Relaxed structures from a DFT study of these cases:
- interstitial Cl in Cu2Al3 (P-3m1)
- off-center Cl on Al's site in Cu2Al3 (P-3m1)
- off-center Cl on Cu's site in Cu2Al3 (P-3m1)

They can include metastable forms and reference structures, such as a clean host or a free molecule. Learned potentials proposed many of the starting structures, and made any amorphous part.

A periodic cell (Al108ClCu72), relaxed in r2SCAN:
181
Lattice="0 0 14.9769 0 14.2101 4.9923 -12.3063 7.105 -4.9923" pbc="T T T"
Al -10.169 5.871 -3.26
Al -8.137 4.698 -1.759
Al -10.13 8.361 -1.757
Cu -4.087 2.36 -0.796
Cu -10.102 5.833 -0.761
Cu -6.133 5.917 -0.795
Cu -8.144 9.508 -0.792
Cu -10.248 13.045 -0.795
Al 0 0 -0.001
Al -6.138 3.544 -0.003
Al -8.178 7.119 0.013
Al -10.23 10.673 0.013
Cu -2.065 1.192 0.792
Cu -8.18 4.723 0.789
Cu -4.098 4.747 0.796
Cu -10.213 8.314 0.814
Cu -6.139 8.301 0.796
Cu -8.187 11.848 0.796
Cu -10.244 15.393 0.796
Al -4.143 2.392 1.738
Al 0 2.468 1.733
Al -6.145 5.93 1.748
Al -2.059 5.934 1.745
Al -4.098 9.478 1.747
Al -10.244 13.029 1.748
Al -6.147 13.027 1.747
Al -8.197 16.565 1.745
Al -10.184 5.88 1.755
Al -8.199 9.476 1.761
Al -2.176 1.256 3.235
Al -8.18 4.723 3.248
Al -4.104 4.755 3.242
Al 0 4.814 3.233
Al -10.252 8.291 3.248
Al -6.151 8.295 3.244
Al -2.053 8.302 3.244
Al -8.198 11.84 3.244
Al -4.1 11.843 3.235
Al -10.24 15.383 3.242
Al -6.143 15.386 3.244
Cl 0 0 3.333
Cu -4.163 2.403 4.2
Cu 0 2.545 4.232
Cu -10.247 5.916 4.193
Cu -6.15 5.932 4.196
Cu -2.058 5.94 4.197
Cu -8.2 9.476 4.21
Cu -4.108 9.479 4.191
Cu 0 9.491 4.197
Cu -10.244 13.023 4.196
Cu -6.151 13.018 4.191
Cu -2.05 13.026 4.185
Cu -8.191 16.563 4.197
Al -6.175 3.565 4.997
Al -2.076 3.568 5.005
Al -8.205 7.107 4.989
Al -4.109 7.112 4.994
Al 0 7.123 4.99
Al -10.254 10.656 4.989
Al -6.163 10.652 4.994
Al -2.063 10.657 4.988
Al -8.201 14.201 4.994
Al -4.108 14.2 4.988
Al -10.254 17.733 5.005
Al 0 0 5.622
Cu -2.093 1.208 5.806
Cu -8.214 4.742 5.786
Cu -4.119 4.743 5.788
Cu 0 4.765 5.781
Cu -10.257 8.288 5.785
Cu -6.162 8.286 5.792
Cu -2.062 8.288 5.788
Cu -8.212 11.836 5.792
Cu -4.139 11.82 5.772
Cu 0 11.825 5.784
Cu -10.258 15.376 5.788
Cu -6.16 15.386 5.788
Al 0 2.451 6.748
Al -10.258 5.922 6.736
Al -6.159 5.922 6.74
Al -2.063 5.924 6.741
Al 0 9.426 6.73
Al -8.211 9.47 6.746
Al -4.11 9.46 6.737
Al -10.257 13.02 6.74
Al -6.169 13.026 6.737
Al -2.137 12.976 6.725
Al -8.208 16.567 6.741
Al -4.107 2.371 6.753
Al -2.055 1.186 8.24
Al -8.206 4.738 8.227
Al -4.108 4.735 8.237
Al 0 4.765 8.24
Al -10.262 8.285 8.233
Al -6.163 8.281 8.237
Al -2.066 8.278 8.235
Al 0 11.697 8.228
Al -8.216 11.837 8.237
Al -4.169 11.803 8.225
Al -10.259 15.39 8.237
Al -6.17 15.387 8.235
Cu -4.107 2.371 9.202
Cu 0 2.378 9.185
Cu -10.256 5.921 9.177
Cu -6.156 5.913 9.183
Cu -2.062 5.918 9.189
Cu 0 9.404 9.192
Cu -8.219 9.465 9.189
Cu -4.115 9.458 9.189
Cu -2.204 12.938 9.224
Cu -10.263 13.028 9.183
Cu -6.173 13.022 9.189
Cu -8.212 16.57 9.189
Al 0 0 9.966
Al -6.143 3.547 9.986
Al -2.052 3.551 9.981
Al -8.198 7.094 9.98
Al -4.105 7.096 9.986
Al 0 7.079 9.99
Al -6.168 10.649 9.982
Al -2.052 10.628 9.998
Al -10.261 10.668 9.98
Al -8.214 14.212 9.986
Al -4.128 14.224 9.998
Al -10.257 17.762 9.981
Cu -2.049 1.183 10.778
Cu -8.167 4.715 10.765
Cu -4.095 4.731 10.785
Cu 0 4.726 10.778
Cu -10.241 8.297 10.776
Cu -6.146 8.281 10.78
Cu -2.048 8.271 10.781
Cu -4.126 11.828 10.774
Cu 0 11.793 10.799
Cu -8.208 11.852 10.78
Cu -10.257 15.404 10.785
Cu -6.167 15.406 10.781
Al -4.095 2.365 11.739
Al 0 2.365 11.729
Al -6.137 5.921 11.73
Al -2.049 5.915 11.732
Al -8.163 9.497 11.723
Al -4.099 9.462 11.733
Al 0 9.467 11.745
Al -10.247 13.039 11.73
Al -6.161 13.035 11.733
Al -2.122 12.985 11.74
Al -8.208 16.583 11.732
Al -2.044 1.18 13.226
Al -4.09 4.732 13.229
Al 0 4.734 13.219
Al -6.136 8.282 13.227
Al -2.047 8.285 13.229
Al -4.126 11.828 13.233
Al 0 11.837 13.232
Al -8.202 11.86 13.227
Al -10.253 15.407 13.229
Al -6.155 15.4 13.229
Cu 0 2.367 14.169
Cu -2.043 5.923 14.175
Cu -4.094 9.465 14.181
Cu 0 9.468 14.195
Cu -6.156 13.037 14.181
Cu -2.06 13.021 14.177
Cu -8.199 16.584 14.175
Al -2.045 3.563 14.972
Al -4.093 7.107 14.979
Al 0 7.117 14.979
Al -6.131 10.67 14.982
Al -2.049 10.657 14.974
Al -8.198 14.217 14.979
Al -4.101 14.212 14.974
Al -10.243 17.763 14.972
Cu 0 4.779 15.757
Cu -2.05 8.299 15.777
Cu -4.093 11.847 15.77
Cu 0 11.844 15.77
Cu -6.144 15.391 15.777
Al 0 9.481 16.731
Al -2.048 13.027 16.721
Al 0 11.85 18.218

A periodic cell (Al108ClCu72), relaxed in r2SCAN:
181
Lattice="0 0 14.9769 0 14.2101 4.9923 -12.3063 7.105 -4.9923" pbc="T T T"
Al -10.272 5.938 -3.263
Al -10.528 10.507 -2.693
Al -8.211 4.751 -1.75
Al -10 8.142 -1.702
Cu -6.141 5.913 -0.797
Cu -8.08 9.453 -0.774
Cu -10.252 13.084 -0.782
Cu -12.157 9.592 -0.56
Al -2.039 3.545 0.015
Al -10.26 17.767 0.006
Al -8.177 7.096 0.059
Al -10.16 10.691 0.051
Cu -4.106 4.753 0.782
Cu -10.264 8.291 0.805
Cu -6.135 8.297 0.807
Cu -12.275 11.848 0.838
Cu -8.163 11.862 0.805
Cu -10.261 15.409 0.808
Al -4.144 2.411 1.702
Al -6.15 5.919 1.749
Al -2.051 5.898 1.732
Al -6.135 13.034 1.746
Al -8.208 16.59 1.75
Al -8.18 9.465 1.757
Al -4.09 9.471 1.751
Al -10.239 13.059 1.763
Cl -0.457 1.514 2.441
Al -4.113 4.75 3.239
Al -2.057 8.291 3.243
Al -8.213 11.836 3.243
Al -4.104 11.828 3.233
Al -6.181 15.395 3.226
Al -0.094 4.887 3.312
Al -10.26 8.277 3.251
Al -6.148 8.288 3.25
Al -12.299 11.848 3.265
Al -10.265 15.407 3.252
Cu -4.117 2.399 4.199
Cu -6.164 5.924 4.194
Cu -2.111 5.959 4.213
Cu -8.214 9.468 4.196
Cu -4.107 9.482 4.204
Cu -0.004 9.471 4.204
Cu -10.252 13.033 4.206
Cu -6.188 13.006 4.174
Cu -2.056 13.033 4.183
Cu -8.209 16.584 4.199
Cu -4.123 16.562 4.162
Cu -10.27 20.107 4.214
Al -4.176 14.161 4.924
Al -6.155 3.559 4.99
Al -2.043 3.561 5.016
Al -8.211 7.104 4.988
Al -4.126 7.117 5.008
Al -0.006 7.111 5.021
Al -6.174 10.645 4.995
Al -10.262 10.658 5.002
Al -2.056 10.659 4.98
Al -12.302 14.213 4.991
Al -8.211 14.213 4.997
Al -10.26 17.753 5
Al -6.154 17.762 4.972
Cu -2.226 15.306 5.611
Cu -8.201 4.739 5.777
Cu -4.1 4.741 5.791
Cu -10.256 8.284 5.791
Cu -6.169 8.278 5.787
Cu -2.059 8.291 5.785
Cu -8.213 11.844 5.79
Cu -4.138 11.797 5.781
Cu -0.008 11.867 5.791
Cu -10.258 15.392 5.79
Cu -6.169 15.399 5.781
Cu -8.206 18.934 5.787
Al -4.109 2.373 6.744
Al -6.151 5.913 6.74
Al -2.047 5.912 6.747
Al -4.118 9.449 6.744
Al -12.296 9.485 6.75
Al -8.213 9.469 6.738
Al -0.011 9.499 6.748
Al -2.108 12.923 6.708
Al -10.269 13.021 6.743
Al -6.152 13.033 6.727
Al -8.208 16.573 6.743
Al -0.027 2.362 6.812
Al -12.303 16.566 6.755
Al -10.263 20.113 6.755
Al -8.195 4.734 8.228
Al -4.099 4.736 8.235
Al -10.258 8.26 8.245
Al -6.156 8.277 8.229
Al -2.051 8.289 8.231
Al -4.137 11.819 8.235
Al -8.18 11.86 8.236
Al -0.017 11.864 8.247
Al -2.488 15.159 8.172
Al -10.249 15.395 8.234
Al -6.142 15.392 8.232
Al -8.202 18.942 8.23
Cu -0.008 2.359 9.222
Cu -6.145 5.92 9.187
Cu -2.045 5.922 9.185
Cu -8.181 9.461 9.175
Cu -4.109 9.46 9.186
Cu -0.007 9.481 9.194
Cu -6.154 13.034 9.178
Cu -2.084 12.994 9.208
Cu -10.258 13.052 9.175
Cu -12.295 16.561 9.207
Cu -8.194 16.578 9.186
Cu -10.256 20.122 9.191
Al -10.265 10.655 9.684
Al -12.281 7.113 9.9
Al -6.157 3.559 9.985
Al -2.055 3.556 9.986
Al -8.185 7.104 9.978
Al -4.082 7.096 9.971
Al -2.06 10.646 9.98
Al -6.158 10.664 9.974
Al -8.209 14.204 9.982
Al -10.248 17.767 9.975
Al -4.142 14.203 10.099
Al -0.008 14.175 10.114
Cu -2.05 1.184 10.757
Cu -8.212 4.746 10.783
Cu -4.108 4.737 10.776
Cu -0.008 4.746 10.791
Cu -6.089 8.274 10.769
Cu -2.039 8.288 10.776
Cu -10.159 8.356 10.786
Cu -12.246 11.808 10.825
Cu -8.259 11.817 10.797
Cu -4.111 11.834 10.782
Cu -0.007 11.805 10.809
Cu -10.256 15.435 10.774
Cu -6.18 15.4 10.785
Cu -2.053 15.393 10.753
Cu -12.299 18.936 10.788
Al -6.15 5.912 11.733
Al -2.062 5.924 11.726
Al -8.044 9.452 11.728
Al -4.074 9.478 11.73
Al -6.195 13.01 11.728
Al -10.246 13.153 11.729
Al -8.204 16.59 11.731
Al -10.252 20.122 11.728
Al -2.06 13.006 11.751
Al -2.043 1.207 13.183
Al -4.091 4.719 13.222
Al -0.045 4.746 13.25
Al -6.081 8.265 13.234
Al -2.043 8.284 13.229
Al -8.2 11.847 13.245
Al -4.113 11.842 13.226
Al -0.006 11.828 13.243
Al -10.246 15.44 13.239
Al -6.159 15.395 13.221
Al -2.07 15.379 13.221
Al -12.302 18.946 13.23
Cu -0.021 2.366 14.183
Cu -2.079 5.932 14.164
Cu -4.069 9.481 14.179
Cu -6.159 13.034 14.182
Cu -2.061 13.017 14.19
Cu -8.197 16.595 14.182
Cu -4.11 16.579 14.176
Cu -10.232 20.104 14.16
Al -4.097 7.115 14.976
Al -0.006 7.081 14.989
Al -6.113 10.664 14.99
Al -2.036 10.65 14.983
Al -8.209 14.23 14.977
Al -4.104 14.214 14.976
Al 0.001 14.2 14.982
Cu -2.042 8.281 15.779
Cu -4.08 11.846 15.766
Cu -6.161 15.399 15.756
Al -0.005 9.471 16.736
Al -2.039 13.028 16.724
Al -4.113 16.576 16.709

A periodic cell (Al107ClCu72), relaxed in r2SCAN:
180
Lattice="0 0 14.9769 0 14.2101 4.9923 -12.3063 7.105 -4.9923" pbc="T T T"
Al -10.167 5.87 -3.242
Al -8.178 4.721 -1.744
Al -10.206 8.318 -1.743
Cu -4.135 2.387 -0.792
Cu -10.254 5.92 -0.815
Cu -6.15 5.932 -0.795
Cu -8.183 9.486 -0.78
Cu -10.244 13.023 -0.795
Al -6.168 3.561 -0.005
Al -8.206 7.11 0.001
Al -10.252 10.653 0.001
Cu -2.188 1.263 0.781
Cu -8.212 4.741 0.798
Cu -4.107 4.746 0.788
Cu -10.256 8.289 0.804
Cu -6.157 8.292 0.798
Cu -8.203 11.837 0.798
Cu -10.25 15.385 0.788
Cl 0 0 1.09
Al -10.263 5.925 1.744
Al -6.16 5.923 1.748
Al -2.062 5.925 1.747
Al -4.108 9.469 1.747
Al -10.257 13.019 1.748
Al -6.16 13.023 1.747
Al -8.206 16.567 1.747
Al -4.151 2.397 1.759
Al 0 2.47 1.751
Al -8.206 9.472 1.759
Al -2.101 1.213 3.249
Al -8.212 4.741 3.241
Al -4.107 4.742 3.243
Al 0 4.767 3.248
Al -10.258 8.287 3.247
Al -6.16 8.283 3.246
Al -2.056 8.282 3.24
Al -8.213 11.839 3.246
Al -4.133 11.824 3.228
Al -10.253 15.387 3.243
Al -6.161 15.393 3.24
Cu -4.123 2.381 4.213
Cu 0 2.37 4.177
Cu -10.258 5.923 4.205
Cu -6.159 5.919 4.192
Cu -2.063 5.918 4.198
Cu 0 9.435 4.201
Cu -8.21 9.47 4.206
Cu -4.114 9.463 4.197
Cu -10.26 13.022 4.192
Cu -6.168 13.021 4.197
Cu -2.124 12.984 4.179
Cu -8.212 16.57 4.198
Al 0 0 4.957
Al -2.054 3.548 4.993
Al -6.159 3.556 4.991
Al -8.207 7.102 4.997
Al -4.11 7.1 4.991
Al 0 7.088 4.987
Al -6.171 10.647 4.993
Al -10.26 10.657 4.997
Al -2.059 10.658 4.961
Al -8.212 14.206 4.991
Al -4.106 14.203 4.961
Al -10.26 17.762 4.993
Cu -2.051 1.184 5.796
Cu -8.2 4.734 5.778
Cu -4.103 4.732 5.79
Cu 0 4.728 5.791
Cu -10.253 8.29 5.787
Cu -6.159 8.282 5.791
Cu -2.056 8.28 5.781
Cu 0 11.684 5.773
Cu -8.213 11.84 5.791
Cu -4.143 11.818 5.773
Cu -10.26 15.396 5.79
Cu -6.164 15.394 5.781
Al 0 2.36 6.737
Al -6.147 5.918 6.74
Al -2.049 5.914 6.74
Al -4.1 9.462 6.739
Al -10.254 13.033 6.74
Al -6.162 13.033 6.739
Al -2.139 12.975 6.743
Al -8.209 16.583 6.74
Al -4.1 2.367 6.751
Al -10.258 5.922 6.759
Al 0 9.417 6.751
Al -8.221 9.464 6.755
Al -2.048 1.182 8.239
Al -8.174 4.719 8.221
Al -4.093 4.734 8.238
Al 0 4.727 8.233
Al -6.145 8.288 8.233
Al -2.054 8.282 8.235
Al -8.201 11.849 8.233
Al -4.128 11.826 8.24
Al 0 11.784 8.242
Al -10.253 15.404 8.238
Al -6.161 15.396 8.235
Al -10.267 8.283 8.256
Cu -4.096 2.365 9.198
Cu 0 2.365 9.197
Cu -10.182 5.879 9.172
Cu -6.138 5.916 9.189
Cu -2.047 5.917 9.184
Cu 0 9.449 9.205
Cu -8.171 9.492 9.193
Cu -4.094 9.465 9.19
Cu -10.252 13.041 9.189
Cu -6.156 13.037 9.19
Cu -2.052 13.025 9.17
Cu -8.206 16.584 9.184
Al 0 0 9.992
Al -6.135 3.542 9.986
Al -2.047 3.552 9.99
Al -8.201 7.098 9.953
Al -4.094 7.101 9.983
Al 0 7.099 9.983
Al -10.259 10.664 9.953
Al -6.139 10.666 9.979
Al -2.046 10.657 9.985
Al -8.204 14.219 9.983
Al -4.1 14.215 9.985
Al -10.254 17.767 9.99
Cu -2.053 1.185 10.779
Cu -8.163 4.713 10.766
Cu -4.093 4.735 10.783
Cu 0 4.742 10.771
Cu -6.142 8.289 10.773
Cu -2.047 8.291 10.783
Cu -10.118 8.368 10.765
Cu -4.095 11.846 10.783
Cu 0 11.842 10.788
Cu -8.199 11.851 10.773
Cu -10.252 15.403 10.783
Cu -6.149 15.397 10.783
Al -4.085 2.359 11.747
Al -6.145 5.928 11.731
Al -2.052 5.928 11.732
Al -8.155 9.502 11.744
Al -4.097 9.478 11.732
Al 0 9.476 11.744
Al -10.245 13.03 11.731
Al -6.146 13.028 11.732
Al -2.044 13.03 11.729
Al -8.199 16.574 11.732
Al 0 2.365 11.752
Al -2.04 1.178 13.249
Al -4.105 4.744 13.225
Al 0 4.772 13.213
Al -6.146 8.291 13.228
Al -2.053 8.299 13.231
Al -8.199 11.847 13.228
Al -4.094 11.846 13.225
Al 0 11.845 13.232
Al -10.25 15.388 13.225
Al -6.146 15.388 13.231
Cu 0 2.452 14.164
Cu -2.054 5.936 14.182
Cu -4.101 9.479 14.177
Cu 0 9.48 14.19
Cu -6.147 13.024 14.177
Cu -2.048 13.028 14.189
Cu -8.193 16.568 14.182
Al -2.047 3.559 14.946
Al -10.248 17.763 14.946
Al -4.102 7.114 14.975
Al 0 7.126 14.978
Al -6.148 10.661 14.975
Al -2.053 10.662 14.982
Al -8.196 14.205 14.975
Al -4.099 14.207 14.982
Cu 0 4.784 15.758
Cu -2.054 8.298 15.775
Cu -4.107 11.839 15.763
Cu 0 11.839 15.772
Cu -6.147 15.387 15.775
Al 0 9.493 16.74
Al -2.048 13.027 16.744
Al 0 11.855 18.241

A periodic cell (Al107ClCu72), relaxed in r2SCAN:
180
Lattice="0 0 14.9769 0 14.2101 4.9923 -12.3063 7.105 -4.9923" pbc="T T T"
Al -12.295 7.122 -4.976
Cl -11.837 9.744 -2.569
Al -8.213 4.754 -1.753
Al -10.121 8.211 -1.775
Cu -6.146 5.912 -0.799
Cu -8.222 9.475 -0.803
Cu -10.262 13.01 -0.803
Al -2.031 3.554 0.017
Al -8.198 7.095 0.024
Al -10.211 10.683 0.158
Cu -4.11 4.736 0.787
Cu -10.277 8.295 0.777
Cu -6.148 8.288 0.794
Cu -8.173 11.86 0.827
Cu -10.254 15.399 0.794
Al -4.067 2.378 1.748
Al -6.154 5.917 1.743
Al -2.054 5.894 1.724
Al -4.098 9.465 1.746
Al -8.209 16.586 1.746
Al -10.28 20.141 1.724
Al -8.185 9.477 1.756
Al -10.243 13.04 1.756
Al -6.144 13.031 1.76
Al -8.205 4.737 3.237
Al -4.112 4.738 3.242
Al -0.001 4.892 3.217
Al -10.23 8.286 3.248
Al -6.147 8.283 3.237
Al -2.04 8.273 3.24
Al -4.098 11.829 3.249
Al -12.296 11.865 3.248
Al -10.258 15.402 3.237
Al -6.162 15.404 3.249
Al -8.194 11.847 3.258
Cu -10.254 5.923 4.191
Cu -6.159 5.92 4.19
Cu -2.056 5.917 4.185
Cu -8.189 9.476 4.2
Cu -4.101 9.456 4.19
Cu -0.004 9.484 4.193
Cu -10.245 13.038 4.2
Cu -6.147 13.029 4.209
Cu -2.053 13.017 4.201
Cu -8.218 16.588 4.19
Cu -4.11 16.581 4.201
Cu -10.261 20.128 4.185
Cu -12.3 9.477 4.275
Cu -0.059 2.334 4.588
Al -2.1 3.568 5.02
Al -8.202 7.105 4.988
Al -4.102 7.098 4.989
Al -0.006 7.116 5.016
Al -10.239 10.667 5.001
Al -6.139 10.66 4.998
Al -2.058 10.656 4.993
Al -8.195 14.221 4.998
Al -4.104 14.209 4.981
Al -10.261 17.767 4.989
Al -6.157 17.758 4.993
Cu -8.201 4.737 5.776
Cu -4.117 4.737 5.8
Cu -0.006 4.714 5.77
Cu -10.255 8.29 5.779
Cu -6.148 8.29 5.773
Cu -2.061 8.296 5.79
Cu -0.005 11.836 5.78
Cu -8.187 11.852 5.792
Cu -4.093 11.854 5.799
Cu -10.251 15.398 5.773
Cu -6.138 15.396 5.799
Cu -2.072 15.382 5.763
Cu -8.204 18.935 5.79
Al -10.249 5.916 6.732
Al -6.152 5.922 6.735
Al -2.057 5.924 6.737
Al -8.2 9.474 6.735
Al -4.097 9.485 6.737
Al -0.004 9.475 6.735
Al -10.253 13.029 6.735
Al -2.025 13.051 6.74
Al -12.304 16.578 6.735
Al -8.192 16.577 6.737
Al -10.256 20.124 6.737
Al -6.141 13.033 6.751
Al -0.011 2.362 6.898
Al -4.095 4.73 8.239
Al -10.274 8.286 8.214
Al -6.133 8.289 8.223
Al -2.051 8.288 8.229
Al -8.206 11.84 8.234
Al -4.098 11.844 8.238
Al -0.004 11.833 8.234
Al -10.245 15.412 8.223
Al -6.149 15.397 8.238
Al -2.119 15.355 8.261
Cu -6.13 5.904 9.175
Cu -2.048 5.921 9.184
Cu -8.184 9.459 9.166
Cu -4.1 9.468 9.186
Cu -0.004 9.469 9.182
Cu -6.157 13.024 9.197
Cu -2.063 13 9.196
Cu -10.258 13.051 9.166
Cu -8.208 16.583 9.186
Cu -4.13 16.58 9.196
Al -8.153 7.074 9.916
Al -10.244 10.664 9.884
Al -2.06 3.552 9.996
Al -4.098 7.102 9.988
Al 0.001 7.107 9.98
Al -6.153 10.653 9.982
Al -2.057 10.65 9.985
Al -8.208 14.213 9.982
Al -4.102 14.21 9.982
Al -0.011 14.16 10.012
Al -10.256 17.767 9.988
Al -6.162 17.761 9.985
Cu -10.139 8.224 10.657
Cu -12.304 11.975 10.657
Cu -4.11 4.733 10.782
Cu 0.001 4.737 10.771
Cu -6.145 8.285 10.78
Cu -2.049 8.291 10.768
Cu -8.207 11.84 10.778
Cu -4.107 11.838 10.784
Cu -0.007 11.829 10.792
Cu -10.255 15.404 10.78
Cu -6.159 15.392 10.784
Cu -2.053 15.393 10.805
Al -6.155 5.918 11.731
Al -2.052 5.928 11.724
Al -8.194 9.476 11.707
Al -4.104 9.472 11.731
Al -10.248 13.033 11.707
Al -6.164 13.02 11.738
Al -2.06 13.016 11.741
Al -8.206 16.577 11.731
Al -4.115 16.576 11.741
Al -0.007 2.365 11.762
Al -2.036 1.193 13.249
Al -4.084 4.728 13.229
Al -0.012 4.722 13.206
Al -6.164 8.283 13.225
Al -2.062 8.307 13.218
Al -8.221 11.832 13.234
Al -4.112 11.842 13.23
Al -0.002 11.851 13.231
Al -10.266 15.387 13.225
Al -6.158 15.386 13.23
Al -8.195 18.928 13.218
Al -12.304 18.967 13.229
Al -2.076 15.38 13.257
Cu 0.001 2.369 14.215
Cu -2.053 5.943 14.162
Cu -4.115 9.475 14.177
Cu -0.003 9.502 14.167
Cu -6.159 13.023 14.184
Cu -2.059 13.019 14.19
Cu -8.209 16.566 14.177
Cu -4.112 16.575 14.19
Cu -10.238 20.118 14.162
Al -0.001 7.165 14.909
Al -4.103 7.105 14.968
Al -6.159 10.655 14.969
Al -2.061 10.654 14.981
Al -8.209 14.206 14.969
Al -4.108 14.207 14.986
Al -0.005 14.202 14.988
Al -10.256 17.761 14.968
Al -6.161 17.756 14.981
Cu -2.054 8.283 15.774
Cu -4.105 11.838 15.774
Cu -0.007 11.837 15.774
Cu -6.158 15.394 15.774
Cu -2.058 15.39 15.791
Cu -8.211 18.947 15.774
Al -0.004 9.474 16.723
Al -2.056 13.029 16.735
Al -4.102 16.573 16.735

A periodic cell (Al108ClCu71), relaxed in r2SCAN:
180
Lattice="0 0 14.9769 0 14.2101 4.9923 -12.3063 7.105 -4.9923" pbc="T T T"
Al -10.12 8.123 -1.77
Cu -4.079 2.357 -0.79
Cu -6.139 5.904 -0.783
Cu -8.273 9.471 -0.785
Cu -10.242 13.042 -0.76
Al -8.181 7.077 0.024
Al -6.173 10.637 0.006
Al -8.195 14.214 0.012
Al -10.244 10.686 0.213
Cu -4.105 4.72 0.795
Cu -10.225 8.291 0.755
Cu -6.128 8.27 0.815
Cu -8.175 11.858 0.835
Cu -10.229 15.423 0.803
Al 0 2.218 1.371
Al -10.239 5.926 1.735
Al -2.123 5.933 1.713
Al -10.237 20.063 1.722
Al -4.1 2.371 1.753
Al -6.137 5.902 1.763
Al -8.158 9.463 1.763
Al -4.099 9.472 1.763
Al -6.145 13.023 1.766
Al -10.236 13.078 1.786
Al -8.183 16.572 1.763
Al 0 5.327 3.125
Al -10.248 8.299 3.204
Al -2.038 8.3 3.249
Al -4.103 11.84 3.244
Al -4.074 4.718 3.268
Al -6.142 8.275 3.257
Al -8.205 11.838 3.258
Al -10.251 15.418 3.251
Al -6.141 15.387 3.26
Al -8.19 18.936 3.255
Cl 0 3.053 3.378
Cu -4.033 2.366 4.207
Cu -10.253 5.927 4.18
Cu -6.143 5.901 4.206
Cu -2.064 5.937 4.232
Cu -8.2 9.462 4.207
Cu -4.104 9.479 4.21
Cu 0 9.506 4.185
Cu -10.246 13.048 4.22
Cu -6.153 13.016 4.214
Cu -2.056 13.038 4.166
Cu -8.196 16.572 4.212
Cu -10.258 20.088 4.197
Al 0 0.115 4.889
Al -8.196 7.089 4.977
Al -4.111 7.109 5.004
Al -6.162 10.648 5.003
Al -10.264 10.658 4.952
Al -2.058 10.671 4.976
Al -8.194 14.211 5.008
Al -4.113 14.188 5.003
Al -6.141 17.743 4.997
Al -10.252 17.763 5.006
Al 0 7.175 5.112
Al -2.062 3.581 5.205
Cu -10.236 8.283 5.741
Cu -4.132 4.753 5.827
Cu 0 4.833 5.841
Cu -6.166 8.282 5.801
Cu -2.077 8.317 5.796
Cu -8.212 11.839 5.791
Cu -4.127 11.815 5.797
Cu 0 11.85 5.761
Cu -2.092 15.346 5.78
Cu -10.247 15.409 5.787
Cu -6.148 15.382 5.811
Cu -8.184 18.92 5.799
Al 0 2.372 6.601
Al -10.25 5.923 6.717
Al -8.209 9.474 6.741
Al 0 9.502 6.735
Al -10.252 13.046 6.733
Al -2.069 12.958 6.714
Al -6.161 5.918 6.758
Al -2.071 5.973 6.778
Al -4.124 9.467 6.755
Al -6.162 13.016 6.756
Al -8.186 16.567 6.758
Al -2.058 1.194 8.196
Al -8.203 4.735 8.236
Al -4.101 4.733 8.25
Al 0 4.764 8.235
Al -10.255 8.293 8.19
Al -2.055 8.313 8.243
Al -8.217 11.838 8.236
Al -4.116 11.831 8.247
Al 0 11.846 8.216
Al -2.186 15.228 8.215
Al -10.254 15.416 8.232
Al -8.201 18.943 8.238
Al -6.165 8.282 8.252
Al -6.123 15.388 8.255
Cu 0 2.375 9.076
Cu -10.25 5.933 9.159
Cu -6.153 5.911 9.206
Cu -2.06 5.943 9.212
Cu -8.227 9.462 9.194
Cu -4.11 9.467 9.205
Cu 0 9.495 9.175
Cu -10.273 13.039 9.164
Cu -6.167 13.009 9.202
Cu -2.048 12.983 9.19
Cu -8.192 16.575 9.204
Al 0 0.016 9.936
Al -2.042 3.553 9.944
Al -8.194 7.083 9.995
Al -4.112 7.106 10
Al 0 7.135 9.971
Al -6.165 10.638 9.989
Al -10.283 10.653 9.952
Al -2.054 10.658 9.999
Al -8.212 14.203 9.969
Al -4.126 14.182 10.009
Al -6.133 17.742 9.99
Al -10.248 17.77 9.981
Cu 0 4.772 10.734
Cu 0 11.896 10.741
Cu -2.081 15.396 10.739
Cu -4.094 4.734 10.783
Cu -10.215 8.241 10.772
Cu -6.159 8.277 10.803
Cu -2.06 8.304 10.779
Cu -8.201 11.825 10.78
Cu -4.122 11.815 10.792
Cu -10.247 15.405 10.786
Cu -6.179 15.375 10.799
Cu -8.193 18.934 10.779
Al 0 2.374 11.603
Al -4.097 2.369 11.734
Al -6.145 5.911 11.749
Al -2.054 5.941 11.725
Al -8.206 9.476 11.737
Al 0 9.502 11.715
Al -10.183 13.038 11.698
Al -6.169 13.007 11.748
Al -2.067 13.031 11.719
Al -8.207 16.577 11.747
Al -4.148 16.568 11.748
Al -4.12 9.462 11.75
Al -2.051 1.188 13.183
Al -4.089 4.733 13.229
Al 0 4.755 13.152
Al -6.183 8.283 13.248
Al -2.052 8.311 13.224
Al -4.105 11.838 13.231
Al 0 11.869 13.196
Al -10.268 15.405 13.234
Al -6.164 15.38 13.242
Al -8.232 11.823 13.253
Cu 0 2.397 13.959
Cu -2.033 5.934 14.156
Cu -4.115 9.47 14.197
Cu 0 9.516 14.156
Cu -6.163 13.006 14.191
Cu -2.053 13.032 14.164
Cu -8.203 16.584 14.195
Cu -4.107 16.567 14.191
Al -2.024 3.548 14.944
Al 0 7.166 14.935
Al -4.095 7.098 14.962
Al -2.058 10.665 14.973
Al -4.11 14.194 14.961
Al -10.248 17.776 14.961
Al -6.144 17.753 14.988
Cu 0 4.829 15.649
Cu 0 11.852 15.743
Cu -2.07 15.388 15.726
Cu -2.059 8.3 15.778
Cu -4.113 11.829 15.771
Cu -6.14 15.387 15.786
Cu -8.18 18.92 15.781
Al 0 9.479 16.713
Al -2.056 13.028 16.702
Al 0 11.849 18.19
Al 0 14.206 19.851
